Relaxed structures: HfSeS on PtS2

In the stack, the two sheets are strained by up to about 3% to share a cell.

The stack (Hf12Pt13S38Se12), relaxed in r2SCAN+rVV10:
75
Lattice="12.7467 0 0 6.3734 11.039 0 0 0 22.8063" pbc="T T F"
S 7.353 0.282 7.004
S 3.922 1.132 7.005
S 13.236 1.982 7.004
S 9.806 2.831 7.004
S 6.373 3.68 7.004
S 2.941 4.529 7.004
S 12.256 5.379 7.004
S 8.826 6.227 7.004
S 5.393 7.076 7.005
S 14.709 7.924 7.004
S 11.277 8.775 7.004
S 7.844 9.624 7.005
S 17.159 10.472 7.004
Pt 0 0 8.248
Pt 9.316 0.849 8.245
Pt 5.883 1.698 8.244
Pt 2.451 2.547 8.246
Pt 11.767 3.396 8.247
Pt 8.334 4.247 8.245
Pt 4.902 5.095 8.246
Pt 14.217 5.944 8.247
Pt 10.786 6.793 8.247
Pt 7.354 7.643 8.248
Pt 16.67 8.492 8.248
Pt 13.237 9.34 8.247
Pt 9.804 10.189 8.248
S 1.963 0.564 9.489
S 11.277 1.419 9.486
S 7.845 2.266 9.477
S 4.411 3.11 9.481
S 13.727 3.963 9.49
S 10.294 4.817 9.486
S 6.859 5.66 9.483
S 16.175 6.508 9.489
S 12.748 7.359 9.489
S 9.315 8.208 9.49
S 5.882 9.058 9.49
S 15.202 9.909 9.486
S 11.772 10.752 9.483
S 4.554 0.172 12.813
S 10.931 0.166 12.809
S 1.371 2.01 12.807
S 7.744 2.007 12.82
S 10.934 3.847 12.811
S 4.56 3.855 12.816
S 7.749 5.69 12.814
S 14.119 5.691 12.807
S 4.561 7.53 12.807
S 10.931 7.528 12.807
S 7.746 9.371 12.806
S 14.116 9.37 12.811
Hf 0.31 0.17 14.199
Hf 6.684 0.17 14.201
Hf 3.496 2.009 14.2
Hf 9.87 2.01 14.2
Hf 6.683 3.85 14.201
Hf 13.056 3.85 14.199
Hf 3.496 5.689 14.199
Hf 9.87 5.69 14.2
Hf 6.683 7.529 14.199
Hf 13.057 7.529 14.199
Hf 9.87 9.369 14.199
Hf 16.244 9.369 14.199
Se 2.434 0.17 15.809
Se 8.808 0.169 15.809
Se 5.621 2.01 15.81
Se 11.995 2.009 15.81
Se 2.434 3.85 15.81
Se 8.809 3.849 15.81
Se 5.622 5.69 15.809
Se 11.995 5.69 15.809
Se 8.808 7.53 15.81
Se 15.181 7.529 15.81
Se 5.622 9.369 15.81
Se 11.994 9.369 15.81
